Relaxed structures: I41/amd TiO2(101) on P2/c GdTaO4(010)

3 cells of TiO2(101) on 2 of GdTaO4(010), with [1-1-1] along [001]; the film is strained by −1.7% and −4.9% in the plane and +3.4% along its normal. The learned potential PET-MAD placed the film on the substrate, for up to three pairs of terminations. DFT then relaxed up to 6 Å on each side of the interface, with the rest of the substrate held and the rest of the film rigid, and the same atoms of each slab alone.

The interface (16 Gd, 136 O, 16 Ta and 36 Ti atoms), relaxed in r2SCAN+rVV10:
204
Lattice="0.6189 5.2896 0 -10.282 0 0 0 0 56" pbc="T T F"
O -8.229 5.063 6.849
O -3.088 5.063 6.849
O -6.265 2.881 6.85
O -1.125 2.881 6.85
Gd -4.988 1.325 7.805
Gd 0.153 1.325 7.805
Ta -7.25 3.969 7.955
Ta -2.109 3.969 7.955
O -8.621 2.725 8.693
O -3.481 2.725 8.693
O -5.875 5.21 8.696
O -0.734 5.21 8.696
O -8.889 0.063 9.501
O -3.748 0.063 9.501
O -6.227 2.581 9.501
O -1.086 2.581 9.501
Ta -7.557 1.322 10.189
Ta -2.416 1.322 10.189
Gd -4.677 3.968 10.54
Gd 0.464 3.968 10.54
O -6.375 0.508 11.372
O -1.234 0.508 11.372
O -8.741 2.136 11.371
O -3.6 2.136 11.371
O -6.066 3.185 12.264
O -0.925 3.185 12.264
O -8.429 4.75 12.264
O -3.288 4.75 12.264
Gd -4.986 1.322 13.09
Gd 0.155 1.322 13.09
Ta -7.247 3.967 13.483
Ta -2.106 3.967 13.483
O -8.581 2.689 14.201
O -3.44 2.689 14.201
O -5.913 5.245 14.201
O -0.772 5.245 14.201
O -8.891 0.045 14.875
O -3.75 0.045 14.875
O -6.223 2.6 14.875
O -1.082 2.6 14.875
Ta -7.557 1.322 15.593
Ta -2.416 1.322 15.593
Gd -4.677 3.967 15.986
Gd 0.464 3.967 15.986
O -6.375 0.54 16.812
O -1.234 0.54 16.812
O -8.738 2.105 16.812
O -3.597 2.105 16.812
O -6.066 3.185 17.726
O -0.925 3.185 17.726
O -8.429 4.75 17.726
O -3.288 4.75 17.726
Gd -4.986 1.322 18.552
Gd 0.155 1.322 18.552
Ta -7.247 3.967 18.945
Ta -2.106 3.967 18.945
O -8.581 2.689 19.663
O -3.44 2.689 19.663
O -5.913 5.245 19.663
O -0.772 5.245 19.663
O -8.891 0.045 20.337
O -3.75 0.045 20.337
O -6.223 2.6 20.337
O -1.082 2.6 20.337
Ta -7.557 1.322 21.054
Ta -2.416 1.322 21.054
Gd -4.677 3.967 21.448
Gd 0.464 3.967 21.448
O -6.375 0.54 22.274
O -1.234 0.54 22.274
O -8.738 2.105 22.274
O -3.597 2.105 22.274
O -3.251 4.763 23.101
O -6.048 3.221 23.212
O -0.913 3.162 23.231
O -8.421 4.745 23.219
Gd -4.948 1.355 23.997
Gd 0.136 1.301 24.052
Ta -7.221 3.996 24.43
Ta -2.139 4.003 24.368
O -6.539 0.036 25.104
O -8.54 2.669 25.109
O -3.313 2.706 25.14
O -0.71 5.126 25.161
O -3.803 0.163 25.58
O -8.889 0.033 25.873
O -6.171 2.689 25.861
O -0.929 2.301 25.981
Ta -7.524 1.351 26.454
Ta -2.4 1.171 26.648
Gd 0.39 3.919 26.877
Gd -4.476 4.009 26.952
O -1.905 4.511 27.398
O -3.675 2.015 27.582
O -6.334 0.594 27.713
O -8.615 2.227 27.704
O -1.436 1.006 28.537
O -5.351 3.083 28.924
O -8.142 4.604 28.851
O -0.295 3.461 29.173
O -3.658 5.142 29.234
Ti -1.764 4.677 29.28
Ti -5.572 1.31 29.416
Ti -8.707 2.993 29.577
O -7.335 1.798 29.886
O -2.569 3.161 30.2
Ti -1.189 1.873 30.316
O -9.68 1.433 30.381
Ti -8.239 0.179 30.476
Ti -4.45 3.753 30.463
O -5.78 5.035 30.535
O -1.998 0.308 30.96
O -4.925 1.976 31.098
O -8.461 3.841 31.199
O -1.042 2.193 32.33
O -8.15 0.465 32.429
O -4.224 3.964 32.384
Ti -1.771 0.601 32.991
Ti -4.984 2.33 33.014
O -6.794 2.87 33.1
Ti -8.226 4.105 33.077
O 0.234 4.646 33.145
O -3.56 1.115 33.2
O -5.854 0.764 33.918
O -2.017 4.274 33.922
O -9.067 2.546 33.975
Ti -7.653 1.304 34.089
Ti -0.592 3.067 34.089
Ti -3.813 4.83 34.089
O -1.354 1.437 34.745
O -4.575 3.2 34.745
O -7.796 4.963 34.745
O -7.478 1.629 35.984
O -0.417 3.393 35.984
O -3.638 5.156 35.984
Ti -1.178 1.761 36.64
Ti -4.399 3.525 36.64
Ti -7.62 5.288 36.64
O -10.026 0.569 36.837
O -2.965 2.332 36.837
O -6.186 4.095 36.837
O -2.037 0.175 37.53
O -5.258 1.938 37.53
O -8.479 3.701 37.53
Ti -3.823 0.745 37.727
Ti -7.044 2.508 37.727
Ti 0.017 4.271 37.727
O -7.806 0.878 38.383
O -0.745 2.641 38.383
O -3.966 4.404 38.383
O -3.647 1.071 39.622
O -6.869 2.834 39.622
O 0.192 4.597 39.622
Ti -7.63 1.203 40.278
Ti -0.569 2.966 40.278
Ti -3.79 4.729 40.278
O -6.196 0.01 40.475
O -9.417 1.773 40.475
O -2.356 3.536 40.475
O -1.427 1.379 41.168
O -4.648 3.142 41.168
O -7.869 4.905 41.168
Ti 0.007 0.186 41.365
Ti -3.214 1.949 41.365
Ti -6.435 3.713 41.365
O -3.976 0.319 42.021
O -7.197 2.082 42.021
O -0.136 3.846 42.021
O -10.099 0.512 43.26
O -3.038 2.275 43.26
O -6.259 4.038 43.26
Ti -3.8 0.644 43.916
Ti -7.021 2.407 43.916
Ti 0.04 4.17 43.916
O -5.587 1.214 44.113
O -8.808 2.977 44.113
O -1.747 4.74 44.113
O -7.881 0.823 44.807
O -0.82 2.586 44.807
O -4.041 4.349 44.807
Ti -9.688 1.351 44.947
Ti -2.627 3.114 44.947
Ti -5.848 4.877 44.947
O -3.363 1.548 45.643
O -6.584 3.311 45.643
O 0.477 5.074 45.643
O -9.47 1.753 46.867
O -2.409 3.516 46.867
O -5.63 5.279 46.867
O -1.782 0.611 47.641
O -5.003 2.374 47.641
O -8.225 4.138 47.641
Ti -10.252 0.091 47.68
Ti -3.192 1.854 47.68
Ti -6.412 3.617 47.68
Ti -5.878 0.75 48.456
Ti -9.098 2.513 48.456
Ti -2.038 4.276 48.456
O -4.014 0.328 48.734
O -7.235 2.091 48.734
O -0.174 3.854 48.734
O -9.801 1.034 49.209
O -2.74 2.798 49.209
O -5.961 4.561 49.209

The strained slab of I41/amd TiO2(101) alone (72 O and 36 Ti atoms), relaxed in r2SCAN+rVV10:
108
Lattice="0.6189 5.2896 0 -10.282 0 0 0 0 33.6" pbc="T T F"
O -1.634 0.945 6.586
O -4.855 2.709 6.586
O -8.076 4.472 6.586
O -7.42 1.654 7.08
O -0.359 3.417 7.08
O -3.58 5.181 7.08
Ti -5.553 1.241 7.338
Ti -8.774 3.004 7.338
Ti -1.713 4.767 7.338
Ti -8.239 0.126 8.123
Ti -1.178 1.889 8.123
Ti -4.399 3.653 8.123
O -9.654 1.361 8.157
O -2.593 3.124 8.156
O -5.814 4.887 8.157
O -1.971 0.23 8.93
O -5.192 1.993 8.93
O -8.413 3.756 8.931
O -8.071 0.435 10.162
O -1.01 2.198 10.162
O -4.231 3.961 10.162
Ti -1.752 0.627 10.855
Ti -4.973 2.39 10.855
Ti -8.194 4.153 10.855
O -3.569 1.138 10.955
O -6.79 2.902 10.955
O 0.271 4.665 10.955
O -5.841 0.782 11.751
O -9.062 2.545 11.751
O -2.001 4.309 11.752
Ti -7.64 1.331 11.883
Ti -0.579 3.094 11.883
Ti -3.8 4.857 11.883
O -1.341 1.464 12.54
O -4.562 3.227 12.54
O -7.783 4.99 12.54
O -7.465 1.657 13.778
O -0.404 3.42 13.778
O -3.625 5.183 13.778
Ti -8.226 0.025 14.434
Ti -1.165 1.789 14.434
Ti -4.386 3.552 14.434
O -10.013 0.596 14.631
O -2.952 2.359 14.631
O -6.173 4.122 14.631
O -2.024 0.202 15.324
O -5.245 1.965 15.324
O -8.466 3.728 15.324
Ti -3.81 0.772 15.522
Ti -7.031 2.535 15.522
Ti 0.03 4.299 15.522
O -7.793 0.905 16.178
O -0.732 2.668 16.178
O -3.953 4.432 16.178
O -3.635 1.098 17.416
O -6.856 2.861 17.416
O 0.205 4.624 17.416
Ti -7.617 1.23 18.072
Ti -0.556 2.993 18.072
Ti -3.777 4.756 18.072
O -6.183 0.037 18.269
O -9.404 1.8 18.269
O -2.343 3.563 18.269
O -1.415 1.406 18.962
O -4.636 3.169 18.962
O -7.857 4.932 18.962
Ti 0.02 0.213 19.16
Ti -3.201 1.977 19.16
Ti -6.422 3.74 19.16
O -3.963 0.346 19.816
O -7.184 2.11 19.816
O -0.123 3.873 19.816
O -10.087 0.539 21.054
O -3.026 2.302 21.054
O -6.247 4.065 21.054
Ti -3.787 0.671 21.711
Ti -7.008 2.434 21.711
Ti 0.053 4.197 21.711
O -5.574 1.241 21.907
O -8.795 3.005 21.907
O -1.734 4.768 21.907
O -7.868 0.85 22.601
O -0.807 2.613 22.601
O -4.028 4.377 22.601
Ti -9.675 1.378 22.742
Ti -2.614 3.141 22.742
Ti -5.835 4.904 22.742
O -3.35 1.575 23.438
O -6.571 3.338 23.438
O 0.49 5.101 23.438
O -6.236 0.017 24.661
O -9.457 1.78 24.661
O -2.396 3.543 24.661
O -1.77 0.638 25.435
O -4.991 2.402 25.435
O -8.212 4.165 25.435
Ti -10.24 0.118 25.474
Ti -3.179 1.881 25.474
Ti -6.4 3.645 25.474
Ti -5.865 0.777 26.25
Ti -9.086 2.54 26.25
Ti -2.025 4.303 26.25
O -4.001 0.355 26.529
O -7.222 2.118 26.529
O -0.162 3.881 26.529
O -9.788 1.062 27.003
O -2.727 2.825 27.003
O -5.948 4.588 27.003
